Relaxed surfaces of Ba3BeO4 (R-3c)

Miller indices refer to the conventional cell with roughly a = 7.6 Å, c = 16.0 Å. A slab's termination, or an adsorbate's site, needn't be the most stable one. Unless it was free, the lattice is the bulk crystal's, which may come from another functional.

A (10-14) slab (18 Ba, 6 Be and 24 O atoms), relaxed in r2SCAN+rVV10:
48
Lattice="7.6594 0 0 0 10.3895 0 0 0 25.5843" pbc="T T F"
Ba 2.503 3.934 8.117
Ba 5.156 9.129 8.117
O 4.678 2.815 8.805
O 2.981 8.009 8.805
O 0.274 4.299 9.281
O 7.386 9.493 9.281
Be 3.854 1.667 9.413
Ba 7.018 1.701 9.366
Ba 0.641 6.896 9.366
Be 3.806 6.862 9.413
O 2.299 1.835 9.488
O 5.361 7.029 9.488
O 4.564 0.401 9.98
O 3.096 5.596 9.98
Ba 5.512 4.619 10.54
Ba 2.147 9.814 10.54
Ba 1.588 3.575 11.501
Ba 6.071 8.77 11.501
O 6.846 2.31 11.957
O 0.813 7.505 11.957
O 1.531 1.242 12.792
Ba 4.457 1.242 12.792
Be 7.634 1.242 12.792
O 3.83 3.839 12.792
Be 0.025 6.436 12.792
Ba 3.202 6.436 12.792
O 6.128 6.436 12.792
O 3.83 9.034 12.792
O 6.846 0.173 13.627
O 0.813 5.368 13.627
Ba 6.071 4.103 14.084
Ba 1.588 9.298 14.084
Ba 2.147 3.059 15.044
Ba 5.512 8.254 15.044
O 4.564 2.082 15.604
O 3.096 7.277 15.604
O 2.299 0.649 16.097
O 5.361 5.843 16.097
Be 3.854 0.817 16.171
Ba 7.018 0.782 16.218
Ba 0.641 5.977 16.218
Be 3.806 6.011 16.171
O 7.386 3.379 16.303
O 0.274 8.574 16.303
O 2.981 4.863 16.779
O 4.678 10.058 16.779
Ba 5.156 3.744 17.468
Ba 2.503 8.939 17.468

A (0001) slab (24 Ba, 8 Be and 32 O atoms), relaxed in r2SCAN+rVV10:
64
Lattice="7.6594 0 0 0 13.2664 0 0 0 26.7033" pbc="T T F"
O 0.017 0.006 8.414
Ba 6.883 11.141 9.146
Ba 2.293 0.247 9.19
Ba 6.305 1.819 9.181
Ba 3.054 4.376 9.303
O 6.068 4.613 9.335
Be 7.644 4.613 9.324
O 0.794 5.966 9.28
Ba 6.129 7.184 9.331
O 4.585 9.445 9.324
Ba 2.228 8.311 9.357
Be 3.81 10.82 9.409
O 2.243 10.825 9.474
O 0.777 3.293 9.559
O 4.575 12.147 9.623
O 3.79 2.265 10.439
O 0.021 8.79 10.595
O 3.093 5.29 11.77
Ba 4.554 0.018 11.944
O 6.865 1.355 11.877
Ba 5.442 3.916 11.922
Be 3.864 6.648 11.906
O 5.427 6.674 11.921
O 1.561 13.259 11.88
Be 7.647 13.26 11.905
Ba 1.563 2.632 11.988
Ba 0.728 6.602 12.041
O 3.045 7.985 11.961
Ba 5.385 9.409 11.968
Ba 1.511 10.605 12.009
O 6.879 11.899 12.047
O 0.015 4.409 13.333
O 3.815 11.069 13.37
O 4.61 3.578 14.656
Ba 2.318 4.873 14.695
Ba 6.104 6.068 14.735
O 0.785 7.493 14.743
Ba 3.102 8.875 14.662
Ba 2.267 12.845 14.715
O 4.624 0.856 14.826
O 2.268 2.219 14.823
Be 3.842 2.217 14.798
Ba 6.935 2.193 14.759
O 6.062 8.804 14.783
Be 7.625 8.83 14.797
Ba 6.047 11.561 14.781
O 0.737 10.188 14.933
O 3.809 6.688 16.108
O 0.04 13.212 16.264
O 6.914 3.331 17.08
O 3.053 12.184 17.144
O 1.587 4.653 17.229
Be 0.019 4.658 17.295
Ba 1.601 7.166 17.346
O 6.904 6.033 17.379
Ba 5.36 8.293 17.372
O 3.036 9.511 17.423
Be 3.845 10.864 17.379
O 5.421 10.865 17.368
Ba 0.775 11.101 17.4
Ba 5.184 0.392 17.523
Ba 1.537 1.964 17.513
Ba 4.606 4.337 17.557
O 3.812 2.205 18.289

A (11-20) slab (18 Ba, 6 Be and 24 O atoms), relaxed in r2SCAN+rVV10:
48
Lattice="7.0197 0 0 -1.3377 10.303 0 0 0 26.5937" pbc="T T F"
O 3.175 2.576 8.022
Ba 4.318 0.285 8.066
Ba 2.033 4.867 8.066
Ba -1.003 7.727 8.734
O 3.511 6.792 8.876
O 1.503 8.663 8.876
O -0.223 5.262 9.355
O 5.236 10.193 9.355
Be 3.175 2.576 9.547
Be 2.507 7.727 9.603
Ba -0.334 2.576 10.081
O 3.925 1.433 10.322
O 2.425 3.719 10.322
Ba 4.314 5.657 11.095
Ba 0.699 9.797 11.095
O 2.507 7.727 11.179
Ba 0.754 5.635 11.734
Ba 4.259 9.82 11.734
O -1.003 7.727 11.813
O 0.504 1.524 12.399
O 5.847 3.627 12.399
Ba 3.175 2.576 12.608
Be -0.334 2.576 13.203
O 3.51 0 13.297
O 2.841 5.152 13.297
Be -1.003 7.727 13.391
Ba 2.507 7.727 13.986
O -0.165 6.676 14.194
O 5.178 8.779 14.194
O -0.334 2.576 14.78
Ba 1.423 0.484 14.86
Ba 4.928 4.668 14.86
O 3.175 2.576 15.414
Ba 4.983 0.506 15.499
Ba 1.368 4.646 15.499
O 3.257 6.584 16.272
O 1.757 8.87 16.272
Ba -1.003 7.727 16.512
Be 3.175 2.576 16.991
Be 2.507 7.727 17.047
O 0.446 0.11 17.239
O 5.905 5.041 17.239
O 4.18 1.64 17.717
O 2.171 3.511 17.717
Ba -0.334 2.576 17.859
Ba 3.649 5.436 18.528
Ba 1.364 10.019 18.528
O 2.507 7.727 18.572

A (11-26) slab (30 Ba, 10 Be and 40 O atoms), relaxed in r2SCAN+rVV10:
80
Lattice="10.3895 0 0 4.7429 12.0047 0 0 0 27.8125" pbc="T T F"
O 4.256 2.669 8.344
Be 4.187 4.184 8.637
O 2.94 5.058 8.571
Ba 12.186 10.584 8.895
Ba 4.323 7.201 9.09
Ba 6.468 2.461 9.316
O 5.429 4.817 9.415
Ba 2.442 1.578 9.477
O 11.673 8.183 9.489
O 6.637 7.921 9.67
Ba 9.038 8.853 9.707
O 8.482 0.735 10.075
Ba 11.649 5.66 10.095
O 7.99 11.17 10.069
O 14.152 10.222 10.275
Be 14.285 11.744 10.641
Be 9.272 11.754 10.667
O 10.527 10.844 10.857
O 4.527 1.238 11.133
Ba 7.226 5.933 11.082
Ba 6.138 9.809 11.368
O 1.806 3.279 11.51
O 0.233 0.206 11.662
Ba 9.673 2.606 11.651
O 7.056 3.3 11.726
Ba 4.414 3.959 11.843
O 3.304 6.439 11.806
Ba 12.515 8.857 11.908
O 8.634 7.987 12.182
O 9.618 5.447 12.315
Ba 6.781 0.747 12.433
Be 9.667 6.958 12.726
Be 4.429 6.974 12.782
Ba 2.615 1.121 13.128
O 5.595 6.027 13.246
O 4.387 8.446 13.295
Ba 11.922 5.021 13.657
O 10.776 7.44 13.719
Ba 9.593 9.951 13.671
O 7.002 10.624 13.906
O 12.197 10.624 13.906
O 8.876 1.803 14.094
Ba 14.801 11.297 14.142
Ba 7.729 4.223 14.155
O 4.875 0.797 14.517
O 3.667 3.217 14.566
Ba 6.646 8.123 14.684
Be 4.833 2.269 15.03
Be 9.984 2.286 15.086
Ba 12.871 8.496 15.38
O 10.033 3.797 15.497
O 0.628 1.257 15.63
Ba 7.136 0.386 15.904
O 5.958 2.804 16.007
Ba 4.848 5.284 15.969
O 12.596 5.944 16.086
Ba 9.979 6.637 16.161
O 9.029 9.037 16.15
O 7.456 5.965 16.303
Ba 7.867 11.439 16.444
Ba 2.036 3.31 16.731
O 4.735 8.006 16.68
O 13.867 10.404 16.956
Be 4.732 9.494 17.145
Be 10.11 9.504 17.172
O 10.242 11.026 17.538
Ba 8.002 3.584 17.717
O 11.169 8.509 17.738
O 6.015 10.078 17.744
Ba 0.224 0.391 18.105
O 2.625 1.322 18.143
O 7.979 1.06 18.324
Ba 6.82 7.665 18.335
O 3.833 4.426 18.397
Ba 2.794 6.783 18.496
Ba 4.939 2.043 18.723
Ba 12.209 10.664 18.917
O 6.321 4.185 19.242
Be 5.075 5.06 19.176
O 5.006 6.575 19.468

A (10-11) slab (24 Ba, 8 Be and 32 O atoms), relaxed in r2SCAN+rVV10 with the first 22 atoms held:
64
Lattice="7.0197 0 0 -1.3377 12.8382 0 0 0 28.0938" pbc="T T F"
O 2.507 5.266 12.231
O 5.348 11.685 12.231
O 2.841 1.849 12.51
O 5.682 8.269 12.51
O 6.016 4.852 12.789
O 1.838 11.271 12.789
Ba 4.991 0.532 13.466
Ba 0.812 6.951 13.466
Ba 1.481 0.101 14.047
O -0.148 2.603 14.047
Be 6.016 3.917 14.047
Ba 4.322 6.52 14.047
O 2.693 9.022 14.047
Be 1.838 10.336 14.047
Ba 2.507 3.485 14.628
Ba 5.348 9.904 14.628
O 5.161 4.295 15.305
O 0.983 10.714 15.305
O 2.172 5.984 15.584
O 5.013 12.403 15.584
O 3.362 1.253 15.863
O 6.203 7.672 15.863
O 4.91 0.771 7.561
Be 3.767 1.535 7.951
Ba 4.543 11.189 8.174
Ba 0.022 1.929 8.539
Ba 2.896 7.982 8.63
O 2.728 2.075 8.791
O 5.175 8.87 9.166
O 2.497 10.502 9.428
O 6.427 4.036 9.593
O -0.789 12.297 9.755
O 3.635 6.057 9.946
Ba 6.109 6.515 10.26
Ba 3.147 0.005 10.445
Ba 4.169 3.569 10.768
O 1.657 7.541 10.918
Ba 0.014 9.901 10.867
O 5.84 1.122 10.962
Be 2.576 6.259 11.042
Be 5.357 12.661 11.002
Ba 3.587 9.562 11.629
Ba 0.693 3.238 11.657
Ba 5.916 2.071 16.447
Ba 1.84 8.419 16.458
Be 2.434 1.639 17.075
Be 5.35 8.052 17.093
O 4.416 9.314 17.113
O 1.803 3.061 17.249
Ba 0.157 5.404 17.243
Ba 2.832 11.901 17.31
Ba -0.558 11.28 17.636
Ba 3.689 4.979 17.845
O 2.061 0.545 18.086
O 5.43 7.197 18.4
O 5.851 3.532 18.521
O 1.446 9.852 18.629
O 1.904 6.685 18.909
O 4.755 12.726 19.276
Ba 0.558 2.09 19.476
Ba 3.557 8.637 19.49
Ba 0.141 8.206 19.956
Be 4.99 11.586 20.123
O 5.384 10.249 20.438

A (10-11) slab (24 Ba, 8 Be and 32 O atoms), relaxed in r2SCAN+rVV10:
64
Lattice="7.6594 0 0 0 11.766 0 0 0 28.0938" pbc="T T F"
Be 0.526 3.664 7.666
O 1.837 4.218 7.812
O 6.917 3.034 7.897
Ba 4.454 3.937 7.956
Ba 6.275 0.58 8.49
Ba 2.094 6.898 8.586
O 4.2 1.88 9.317
O 3.146 9.039 9.434
O 7.653 7.479 9.625
O 4.53 5.685 9.718
O 0.573 0.619 10.007
Ba 1.787 2.798 10.366
Ba 5.364 8.504 10.364
Ba 3.038 11.226 10.675
O 5.991 11.225 10.82
Be 3.747 5.431 11.036
Ba 6.909 5.535 11.047
Be 7.544 11.43 11.016
O 2.193 5.564 11.063
Ba 5.411 2.254 11.577
Ba 1.496 8.251 11.652
O 0.681 10.818 12.196
O 4.537 4.976 12.319
O 0.016 3.376 12.364
O 3.807 9.289 12.563
O 3.027 1.88 12.674
O 6.797 7.574 12.885
Ba 6.026 10.305 13.445
Ba 2.204 4.485 13.495
Ba 0.679 1.274 13.941
Be 3.773 1.325 13.94
O 5.342 1.252 13.938
O 1.512 7.223 14.156
Ba 4.509 7.2 14.152
Be 7.603 7.15 14.154
Ba 6.034 3.99 14.599
Ba 2.196 9.936 14.649
O 2.968 0.901 15.208
O 6.857 6.595 15.419
O 7.636 10.952 15.531
O 3.845 5.098 15.73
O 0.708 3.499 15.775
O 4.511 9.423 15.898
Ba 5.326 0.224 16.442
Ba 1.581 6.221 16.517
Ba 3.079 2.94 17.047
O 6.023 2.911 17.031
Be 7.576 3.044 17.058
Be 3.714 8.811 17.078
O 2.161 9.016 17.274
Ba 6.868 9.015 17.418
Ba 5.616 5.676 17.728
Ba 1.535 11.737 17.73
O 4.403 7.856 18.086
O 0.701 2.79 18.376
O 3.823 0.996 18.469
O 6.976 11.202 18.659
O 0.37 6.595 18.777
Ba 5.923 1.577 19.508
Ba 2.445 7.894 19.604
Ba 0.624 4.537 20.138
O 3.088 5.441 20.197
O 5.666 4.257 20.281
Be 4.356 4.811 20.428

A (0001) slab (36 Ba, 12 Be and 48 O atoms), relaxed in r2SCAN+rVV10 with the first 34 atoms held:
96
Lattice="7.6594 0 0 0 13.2664 0 0 0 32.155" pbc="T T F"
O 0 4.422 13.352
O 3.83 11.055 13.352
O 4.613 0.854 14.715
O 2.263 2.211 14.715
Be 3.83 2.211 14.715
Ba 6.936 2.211 14.715
O 4.613 3.568 14.715
Ba 2.277 4.901 14.715
Ba 6.106 6.154 14.715
O 0.784 7.487 14.715
Be 0 8.844 14.715
Ba 3.106 8.844 14.715
O 6.092 8.844 14.715
O 0.784 10.201 14.715
Ba 6.106 11.534 14.715
Ba 2.277 12.787 14.715
O 0 0 16.077
O 3.83 6.633 16.077
Ba 5.383 0.479 17.44
Ba 1.553 1.732 17.44
O 6.876 3.065 17.44
Be 0 4.422 17.44
O 1.567 4.422 17.44
Ba 4.553 4.422 17.44
O 6.876 5.779 17.44
Ba 1.553 7.112 17.44
Ba 5.383 8.365 17.44
O 3.046 9.698 17.44
Ba 0.724 11.055 17.44
Be 3.83 11.055 17.44
O 5.397 11.055 17.44
O 3.046 12.413 17.44
O 3.83 2.211 18.803
O 0 8.844 18.803
O 0.015 0.015 8.406
Ba 6.883 11.141 9.142
Ba 2.288 0.242 9.179
Ba 6.302 1.813 9.186
Ba 3.045 4.377 9.316
O 6.063 4.61 9.345
Be 7.639 4.608 9.32
O 0.793 5.958 9.277
Ba 6.119 7.186 9.324
Ba 2.223 8.319 9.319
O 4.579 9.441 9.295
O 2.238 10.825 9.422
Be 3.805 10.819 9.367
O 0.772 3.285 9.548
O 4.568 12.147 9.589
O 3.791 2.272 10.443
O 0.015 8.78 10.563
O 3.082 5.275 11.835
Ba 4.551 0.01 11.933
O 6.872 1.36 11.927
Ba 5.441 3.926 11.922
Be 3.852 6.642 11.922
O 5.416 6.665 11.927
O 3.036 7.978 11.942
Ba 5.364 9.411 11.947
O 1.567 13.255 11.918
Be 7.652 13.259 11.921
Ba 1.573 2.627 11.991
Ba 0.725 6.61 12.018
Ba 1.519 10.584 11.995
O 6.875 11.9 11.998
Ba 6.935 6.657 20.137
Be 0.007 0.007 20.234
O 6.092 0.011 20.237
O 0.784 1.367 20.157
Ba 6.14 2.683 20.16
Ba 2.295 3.856 20.208
O 4.624 5.289 20.213
O 2.244 6.601 20.228
Be 3.808 6.625 20.233
Ba 2.219 9.34 20.233
Ba 6.086 10.639 20.164
O 0.787 11.906 20.228
Ba 3.108 13.257 20.222
O 4.577 7.991 20.32
O 7.645 4.487 21.592
O 3.869 10.995 21.712
O 3.092 1.12 22.566
O 6.887 9.981 22.607
O 5.422 2.441 22.733
Be 3.854 2.447 22.788
Ba 5.436 4.948 22.836
Ba 1.54 6.081 22.831
Be 0.02 8.659 22.835
O 1.597 8.656 22.81
Ba 4.615 8.89 22.839
O 3.081 3.825 22.86
O 6.867 7.309 22.878
Ba 0.776 2.125 23.013
Ba 1.357 11.454 22.969
Ba 5.371 13.024 22.976
O 7.645 13.252 23.749

A (10-14) slab (30 Ba, 10 Be and 40 O atoms), relaxed in r2SCAN+rVV10 with the first 24 atoms held:
80
Lattice="7.6594 0 0 0 10.3895 0 0 0 32.5456" pbc="T T F"
O 6.876 0.086 13.504
O 0.784 5.281 13.504
Ba 6.106 4.147 14.204
Ba 1.553 9.341 14.204
Ba 2.277 3.08 14.861
Ba 5.383 8.274 14.861
O 4.613 1.945 15.561
O 3.046 7.14 15.561
O 2.263 0.79 16.273
Be 3.83 0.79 16.273
Ba 6.936 0.79 16.273
O 0 3.387 16.273
Ba 0.724 5.985 16.273
Be 3.83 5.985 16.273
O 5.397 5.985 16.273
O 0 8.582 16.273
O 3.046 4.829 16.985
O 4.613 10.024 16.985
Ba 5.383 3.695 17.684
Ba 2.277 8.889 17.684
Ba 1.553 2.628 18.342
Ba 6.106 7.823 18.342
O 6.876 1.493 19.041
O 0.784 6.688 19.041
Ba 2.522 3.907 8.1
Ba 5.137 9.102 8.1
O 4.679 2.792 8.827
O 2.98 7.986 8.827
O 0.286 4.268 9.247
O 7.374 9.462 9.247
Ba 7.025 1.679 9.331
Ba 0.635 6.873 9.331
Be 3.848 1.632 9.408
Be 3.811 6.827 9.408
O 2.293 1.794 9.464
O 5.366 6.989 9.464
O 4.56 0.367 9.972
O 3.099 5.562 9.972
Ba 5.521 4.59 10.578
Ba 2.138 9.785 10.578
Ba 1.591 3.562 11.453
Ba 6.068 8.757 11.453
O 6.881 2.302 11.936
O 0.778 7.497 11.936
Be 0.002 1.225 12.773
Ba 4.515 1.24 12.753
O 3.892 3.843 12.787
Ba 3.144 6.435 12.753
Be 7.658 6.42 12.773
O 3.768 9.038 12.787
O 1.56 1.269 12.854
O 6.099 6.464 12.854
O 1.56 0.311 19.691
O 6.099 5.505 19.691
Ba 4.515 0.339 19.792
Be 0.002 0.354 19.772
O 3.768 2.931 19.759
Ba 3.144 5.534 19.792
Be 7.658 5.549 19.772
O 3.892 8.126 19.759
O 0.778 4.472 20.61
O 6.881 9.667 20.61
Ba 6.068 3.212 21.092
Ba 1.591 8.407 21.092
Ba 2.138 2.184 21.968
Ba 5.521 7.379 21.968
O 4.56 1.212 22.574
O 3.099 6.407 22.574
O 5.366 4.98 23.082
Be 3.811 5.142 23.138
O 2.293 10.175 23.082
Be 3.848 10.337 23.138
Ba 0.635 5.096 23.215
Ba 7.025 10.29 23.215
O 7.374 2.507 23.299
O 0.286 7.701 23.299
O 2.98 3.983 23.718
O 4.679 9.178 23.718
Ba 5.137 2.867 24.445
Ba 2.522 8.062 24.445
